Relaxed surfaces of Mg7Ru2K3F27N6H24 (P-3)

Miller indices refer to the conventional cell with roughly a = 10.0 Å, c = 7.0 Å. A slab's termination, or an adsorbate's site, needn't be the most stable one. Unless it was free, the lattice is the bulk crystal's, which may come from another functional.

A (10-10) slab (54 F, 48 H, 6 K, 14 Mg, 12 N and 4 Ru atoms), relaxed in r2SCAN with the first 78 atoms held:
138
Lattice="7.0444 0 0 0 9.9218 0 0 0 32.7912" pbc="T T F"
F 5.864 6.617 12.039
F 3.522 0 12.084
N 5.923 1.64 12.103
Mg 2.406 1.666 12.09
F 1.18 3.305 12.128
Mg 0 4.961 12.084
K 3.522 4.961 12.084
N 1.121 8.282 12.064
Mg 4.638 8.256 12.077
H 6.762 2.206 12.256
H 5.112 2.111 12.509
H 6.016 0.725 12.556
H 1.257 8.398 13.072
F 3.596 2.507 13.455
F 5.864 4.172 13.54
F 1.18 5.827 13.495
F 3.596 7.376 13.523
F 5.803 9.122 13.454
F 1.317 0.898 13.562
H 5.112 6.754 14.339
H 6.762 6.487 14.384
H 1.257 2.386 14.566
H 0.282 3.732 14.556
H 1.932 3.905 14.764
Ru 0.021 0 14.948
K 3.573 0 14.948
Mg 4.638 3.319 14.94
F 3.449 4.922 14.894
Mg 2.406 6.614 14.934
F 1.317 8.272 14.863
F 5.803 1.693 15.002
N 1.121 3.317 14.97
N 5.923 6.639 14.95
H 6.016 7.488 15.516
H 5.788 5.824 15.555
H 1.028 3.252 15.988
F 5.727 4.21 16.341
F 1.317 0.751 16.419
F 3.522 2.48 16.38
F 1.242 5.854 16.372
F 3.522 7.441 16.38
F 5.803 9.028 16.387
H 6.016 1.709 16.772
H 1.028 7.395 17.244
H 1.257 9.059 17.205
Mg 2.406 1.642 17.819
N 5.923 1.643 17.79
F 1.242 3.268 17.758
K 3.471 4.961 17.812
Ru 7.023 4.961 17.812
N 1.121 8.244 17.81
Mg 4.638 8.268 17.826
F 3.596 0.039 17.865
F 5.727 6.61 17.897
H 5.112 1.056 17.995
H 6.762 1.229 18.204
H 5.788 2.575 18.193
H 1.932 8.128 18.421
H 0.282 8.395 18.376
F 1.18 0.789 19.22
F 5.727 4.063 19.198
F 3.449 7.507 19.237
F 3.449 2.454 19.304
F 1.242 5.761 19.305
F 5.864 9.055 19.264
H 5.788 6.484 19.688
H 1.028 4.236 20.204
H 1.932 2.85 20.25
H 0.282 2.755 20.504
F 5.864 1.656 20.632
Mg 0 0 20.676
K 3.522 0 20.676
N 1.121 3.321 20.656
Mg 4.638 3.295 20.669
F 3.522 4.961 20.676
Mg 2.406 6.627 20.683
N 5.923 6.6 20.696
F 1.18 8.266 20.72
F 1.33 0.817 7.956
F 5.766 4.081 7.995
F 3.526 7.43 8.093
H 1.245 2.283 8.464
H 0.215 3.633 8.456
H 5.921 5.627 8.463
H 4.944 7.006 8.513
H 1.886 3.838 8.841
H 6.657 7.158 8.757
N 1.068 3.226 8.897
N 5.83 6.573 8.895
F 3.363 4.839 9.245
F 1.154 8.129 9.19
K 3.417 9.818 9.179
Ru 7.038 9.897 9.237
F 5.688 1.621 9.269
Mg 4.735 3.385 9.424
Mg 2.429 6.598 9.388
H 0.884 3.099 9.891
H 5.737 6.464 9.906
F 3.437 2.44 10.562
F 1.144 5.707 10.583
F 5.662 8.998 10.562
F 1.13 0.775 10.749
F 5.788 4.142 10.816
F 3.425 7.348 10.841
H 5.78 1.506 11.098
H 1.011 9.196 11.619
H 1.946 7.824 11.673
H 0.291 7.705 11.903
H 6.758 7.171 20.846
H 5.107 7.064 21.095
H 6.016 5.687 21.151
H 1.243 3.438 21.663
F 3.545 2.391 21.976
F 5.812 9.158 21.987
F 5.745 4.144 22.096
F 1.221 5.782 22.089
F 3.556 7.436 22.13
F 1.169 0.791 22.154
H 5.728 1.564 22.864
H 0.933 8.084 22.914
Mg 2.469 1.651 23.346
Mg 4.791 8.377 23.386
F 1.216 3.244 23.477
Ru 0.017 5.007 23.536
F 3.382 9.796 23.535
K 3.445 4.881 23.595
F 5.695 6.619 23.619
N 5.835 1.685 23.871
N 1.106 8.216 23.909
H 6.648 2.289 23.999
H 1.929 8.821 23.972
H 5.955 0.741 24.306
H 4.941 2.093 24.264
H 0.254 8.641 24.339
H 1.264 7.275 24.352
F 3.509 2.473 24.698
F 5.822 9.134 24.789
F 1.332 5.802 24.859

A (10-10) slab (54 F, 48 H, 6 K, 14 Mg, 12 N and 4 Ru atoms), relaxed in r2SCAN with the first 78 atoms held:
138
Lattice="7.0444 0 0 0 9.9218 0 0 0 32.8523" pbc="T T F"
F 1.317 8.272 12.037
Ru 0.021 0 12.122
K 3.573 0 12.122
N 1.121 3.317 12.144
Mg 4.638 3.319 12.115
F 3.449 4.922 12.069
Mg 2.406 6.614 12.108
N 5.923 6.639 12.124
F 5.803 1.693 12.176
H 5.788 5.824 12.729
H 6.016 7.488 12.69
H 1.028 3.252 13.162
F 5.727 4.21 13.515
F 1.242 5.854 13.547
F 1.317 0.751 13.593
F 3.522 2.48 13.554
F 3.522 7.441 13.554
F 5.803 9.028 13.562
H 6.016 1.709 13.946
H 1.028 7.395 14.418
H 1.257 9.059 14.38
F 1.242 3.268 14.932
F 3.596 0.039 15.04
Mg 2.406 1.642 14.994
N 5.923 1.643 14.964
K 3.471 4.961 14.986
Ru 7.023 4.961 14.986
N 1.121 8.244 14.984
Mg 4.638 8.268 15
F 5.727 6.61 15.071
H 5.112 1.056 15.17
H 6.762 1.229 15.378
H 5.788 2.575 15.368
H 1.932 8.128 15.595
H 0.282 8.395 15.55
F 1.18 0.789 16.394
F 5.727 4.063 16.372
F 3.449 7.507 16.411
F 5.864 9.055 16.439
F 3.449 2.454 16.479
F 1.242 5.761 16.48
H 5.788 6.484 16.862
H 1.932 2.85 17.425
H 1.028 4.236 17.378
H 0.282 2.755 17.678
F 5.864 1.656 17.806
N 1.121 3.321 17.831
Mg 4.638 3.295 17.844
Mg 0 0 17.85
K 3.522 0 17.85
F 3.522 4.961 17.85
Mg 2.406 6.627 17.857
N 5.923 6.6 17.87
F 1.18 8.266 17.895
H 6.762 7.167 18.022
H 6.016 5.686 18.323
H 5.112 7.072 18.276
H 1.257 3.437 18.839
F 5.803 4.161 19.221
F 3.596 7.468 19.222
F 1.18 0.866 19.262
F 3.596 2.415 19.29
F 1.317 5.859 19.328
F 5.864 9.132 19.307
H 5.112 1.793 20.105
H 6.762 1.527 20.15
H 1.257 7.347 20.333
H 0.282 8.693 20.322
H 1.932 8.866 20.531
F 1.317 3.311 20.63
Mg 2.406 1.653 20.701
N 5.923 1.678 20.717
Ru 0.021 4.961 20.715
K 3.573 4.961 20.715
N 1.121 8.278 20.737
Mg 4.638 8.28 20.707
F 3.449 9.883 20.661
F 5.803 6.654 20.769
F 5.783 9.016 7.944
F 3.518 2.518 8.045
F 1.196 5.754 8.084
H 5.913 0.655 8.416
H 4.955 2.044 8.482
H 1.22 7.251 8.53
H 0.24 8.622 8.453
H 6.657 2.17 8.798
H 1.92 8.816 8.794
N 5.818 1.587 8.877
N 1.089 8.226 8.911
K 3.418 4.883 9.112
F 1.049 3.22 9.226
F 5.681 6.454 9.179
F 3.37 9.798 9.218
Mg 4.757 8.272 9.345
Mg 2.463 1.72 9.379
Mg 0.058 5.021 9.399
H 5.677 1.428 9.874
H 0.929 8.177 9.918
F 1.224 0.858 10.609
F 5.837 4.115 10.634
F 3.546 7.333 10.587
F 5.758 9.113 10.725
F 3.527 2.451 10.779
F 1.149 5.806 10.791
H 5.123 6.734 11.497
H 6.782 6.494 11.587
H 1.238 2.382 11.749
H 0.28 3.727 11.737
H 1.94 3.895 11.94
H 5.784 0.87 21.332
H 6.025 2.533 21.267
H 1.006 8.206 21.75
F 3.477 7.377 21.968
F 1.15 0.816 22.081
F 5.751 4.078 22.066
F 3.465 2.415 22.245
F 5.654 9.158 22.174
F 1.191 5.731 22.302
H 5.763 6.509 22.836
H 0.89 3.103 22.949
Mg 2.507 6.636 23.415
Mg 4.694 3.354 23.481
F 1.191 8.186 23.55
Ru 7.038 0.045 23.58
F 3.367 4.84 23.608
K 3.408 9.857 23.639
F 5.66 1.635 23.694
N 5.858 6.61 23.85
N 1.06 3.252 23.942
H 1.868 3.878 23.996
H 6.689 7.185 23.997
H 4.986 7.052 24.245
H 5.94 5.663 24.284
H 1.24 2.319 24.389
H 0.198 3.662 24.368
F 3.568 7.48 24.722
F 5.773 4.145 24.83
F 1.322 0.835 24.892

A (10-11) slab (54 F, 48 H, 6 K, 14 Mg, 12 N and 4 Ru atoms), relaxed in r2SCAN with the first 55 atoms held:
138
Lattice="9.9218 0 0 4.9609 11.111 0 0 0 26.3735" pbc="T T F"
H 12.677 8.62 11.438
F 2.48 3.377 11.547
F 7.441 3.377 11.547
Mg 11.563 5.197 11.498
H 8.128 5.963 11.483
F 5.761 7.085 11.456
Mg 9.922 8.932 11.547
F 9.132 10.806 11.537
H 6.754 0.79 11.612
Mg 3.319 1.556 11.597
F 10.711 7.058 11.558
F 14.083 10.78 11.639
H 7.167 9.244 11.657
H 5.686 9.95 12.043
K 9.922 2.237 12.416
F 3.268 5.888 12.437
N 6.6 9.659 12.402
F 4.922 2.275 12.546
N 8.244 6.005 12.498
F 11.577 9.646 12.488
H 9.059 5.451 12.776
H 8.395 6.975 12.787
H 7.072 10.486 12.772
H 7.395 5.626 12.928
H 6.484 8.965 13.146
F 10.673 4.805 13.228
F 2.507 1.069 13.345
F 7.376 1.121 13.302
Mg 6.614 2.966 13.327
F 5.854 4.817 13.315
H 11.15 7.2 13.333
Ru 4.961 6.731 13.38
F 9.055 8.589 13.355
Mg 13.217 10.453 13.413
F 4.063 8.625 13.503
H 3.252 4.655 13.724
H 3.905 3.135 13.801
H 12.496 7.809 14.093
F 8.272 3.602 14.214
N 11.565 7.411 14.244
K 4.961 0.054 14.271
F 9.922 0.054 14.271
N 3.317 3.809 14.298
F 6.61 7.618 14.328
H 2.386 3.411 14.449
H 10.978 8.084 14.741
H 11.631 6.565 14.818
F 10.82 2.595 15.039
Mg 1.666 0.767 15.13
F 5.827 2.631 15.187
H 3.732 4.02 15.209
Ru 9.922 4.489 15.162
F 9.028 6.403 15.227
Mg 8.268 8.254 15.215
F 12.376 10.151 15.198
F 12.277 7.728 7.704
F 5.829 0.195 7.762
F 4.007 4.255 7.813
F 0.929 0.44 7.94
Ru 5.019 2.289 7.906
F 9.24 4.231 8.093
F 7.743 7.876 8.061
Mg 11.743 9.62 8.142
H 1.326 1.978 8.216
H 2.347 3.347 8.16
Mg 3.475 6.115 8.17
H 9.028 10.759 8.173
H 10.541 3.529 8.306
H 8.048 9.337 8.317
H 7.32 10.872 8.255
N 1.489 2.953 8.544
N 8.175 10.364 8.569
F 5.051 6.753 8.84
F 13.344 10.256 8.765
F 6.599 3.127 8.852
K 9.774 6.599 8.883
H 1.592 2.923 9.559
Mg 6.704 7.481 9.641
H 8.239 10.446 9.584
Ru 0.069 0.048 9.74
Mg 8.296 3.792 9.728
F 12.351 5.698 9.692
F 10.774 9.206 9.706
F 5.889 9.29 9.727
F 9.031 1.907 9.801
F 4.175 1.956 9.775
F 7.488 5.639 9.859
H 13.554 8.887 10.032
H 7.505 1.139 10.163
H 5.839 1.351 10.329
H 12.785 7.41 10.326
H 11.412 10.927 10.319
N 6.641 0.776 10.595
F 1.699 0.891 10.695
K 5.092 4.515 10.689
F 9.955 4.47 10.655
F 8.297 8.228 10.68
N 13.291 8.193 10.737
H 4.238 7.832 11.162
F 4.124 6.4 15.248
F 7.51 10.09 15.232
H 6.089 5.048 15.619
H 7.761 1.352 15.663
F 3.318 1.546 16.093
F 9.991 8.92 16.098
F 11.584 5.343 16.235
H 7.509 5.59 16.222
H 9.121 2.011 16.276
K 5.014 8.994 16.352
N 8.247 1.559 16.533
N 6.586 5.244 16.487
Mg 4.954 2.261 16.827
Mg 3.345 6.075 16.939
Mg 11.63 9.709 16.878
F 1.005 0.495 16.983
H 6.658 4.369 17.042
H 6.043 5.945 17.041
F 5.509 0.286 17.115
H 8.394 0.669 17.062
H 7.652 2.195 17.099
F 3.874 4.059 17.086
F 9.255 4.219 17.132
F 7.635 7.977 17.055
F 12.176 7.769 17.212
H 2.272 3.318 17.492
H 1.291 1.933 17.584
H 10.497 3.487 17.644
H 8.921 10.725 17.587
H 7.236 10.9 17.633
K 9.79 6.685 17.683
H 7.908 9.344 17.665
N 1.426 2.918 17.929
F 6.341 2.92 17.908
F 4.814 6.702 17.89
F 13.09 10.351 17.851
N 8.049 10.345 17.998
H 1.528 2.921 18.936
H 8.088 10.39 19.008

A (01-11) slab (54 F, 48 H, 6 K, 14 Mg, 12 N and 4 Ru atoms), relaxed in r2SCAN with the first 56 atoms held:
138
Lattice="9.9218 0 0 -4.9609 11.111 0 0 0 28.0537" pbc="T T F"
H 2.527 10.934 11.936
H 1.793 9.451 11.984
N 8.244 2.96 12.145
F -3.268 10.402 12.097
K 0 6.699 12.184
F 4.961 6.699 12.184
N 1.678 10.438 12.223
F 3.268 2.997 12.271
H 7.395 2.464 12.431
H 8.128 3.947 12.384
H -0.863 2.579 12.633
F -2.415 5.54 13.04
F 2.454 5.592 12.997
Ru 0 0.05 13.108
F 5.854 1.925 13.149
Mg 1.642 3.783 13.132
Mg 3.295 7.401 13.051
H -2.85 8.036 13.144
F 4.161 9.205 13.078
F -0.789 9.31 13.072
H 3.252 1.493 13.228
F 0.751 2.009 13.178
H 1.527 10.532 13.231
H -1.229 11.023 13.559
H 5.686 8.646 13.813
N 3.317 0.764 13.945
K 4.961 4.452 13.96
F 0.039 4.572 14.023
F 1.656 8.15 14.023
N -3.321 8.237 14.028
F 8.272 0.806 14.164
H 2.386 0.538 14.306
H 6.484 7.371 14.562
H -2.755 8.886 14.58
H 3.905 1.119 14.703
F 4.063 6.954 14.826
F 2.48 3.377 14.908
F 7.441 3.377 14.908
Mg -1.653 5.202 14.854
F -0.866 7.093 14.89
Mg 0 8.932 14.908
F 0.866 10.772 14.925
Mg 6.614 1.551 14.962
F -4.063 10.91 14.99
H 1.056 5.634 15.113
H 2.755 8.978 15.235
H 3.437 10.493 15.253
H 2.575 6.216 15.51
F 6.61 5.948 15.651
F 4.922 2.182 15.793
N 3.321 9.628 15.788
F -1.656 9.715 15.792
K 0 2.302 15.855
N 1.643 5.989 15.871
H 4.236 9.219 16.003
H 1.229 6.842 16.257
H -1.955 7.727 7.481
F -0.133 5.169 8.063
H -1.094 6.427 8.171
N -1.761 7.23 8.341
F 2.13 7.129 8.54
H -2.657 6.883 8.758
H -1.353 7.895 9.006
F 2.716 10.142 9.129
F -0.702 2.366 9.239
H 2.826 5.889 9.354
F -2.531 9.918 9.55
Mg 8.152 0.812 9.592
Mg -0.312 4.239 9.616
F 5.887 6.494 9.56
Mg 1.744 8.551 9.595
H 1.281 1.83 9.687
H 2.131 0.326 9.823
H 3.476 4.339 9.79
H 4.445 5.705 9.797
N 3.481 5.344 9.962
F 6.587 1.629 10.069
N 1.93 1.28 10.24
F -0.017 8.751 10.226
H 2.837 1.781 10.403
F -1.66 5.226 10.449
K 5.173 8.85 10.529
H 3.251 5.467 10.951
F 9.084 0.304 11.134
H 8.332 2.858 11.144
F 0.856 4.098 11.108
F 4.301 0.244 11.173
H 1.512 1.116 11.162
Ru 4.945 2.284 11.182
F 2.511 7.95 11.246
F 5.727 4.206 11.257
Mg 6.611 5.964 11.32
Mg -1.606 9.611 11.258
F -2.392 7.776 11.373
H 0.841 10.834 11.76
F 4.197 4.799 16.63
H 1.741 5.274 16.595
F 0.834 8.503 16.635
F 2.449 1.208 16.661
F 7.434 1.164 16.725
Mg 3.322 2.961 16.686
F -0.9 4.924 16.726
Ru 4.985 6.687 16.719
F 5.783 8.607 16.68
H 2.872 9.858 16.682
Mg -3.266 10.539 16.776
H -1.766 8.302 17.131
H 6.656 3.586 17.413
H -1.083 6.834 17.442
F -0.018 0.039 17.47
F 1.652 3.789 17.514
F 3.374 7.451 17.765
N -1.587 7.613 17.863
K 5.048 0.152 18.087
H -2.492 7.268 18.216
F -0.754 2.652 18.374
H 5.282 3.405 18.362
N 6.291 3.674 18.359
Ru 0.062 4.507 18.448
Mg 1.641 8.219 18.38
F 2.604 9.936 18.445
Mg 8.383 0.775 18.546
F 3.899 2.6 18.478
F 5.911 6.489 18.499
F -2.541 10.101 18.496
F 0.961 6.37 18.574
H -0.987 8.087 18.591
H 6.368 4.646 18.661
H 6.733 2.916 18.954
H 2.369 1.935 19.313
K 5.048 9.062 19.302
H 2.295 0.276 19.413
F 6.854 1.454 19.449
F 0.178 8.864 19.356
N 1.997 1.165 19.885
H 0.933 1.057 19.955
F 9.511 0.361 20.082
H 2.407 1.224 20.809
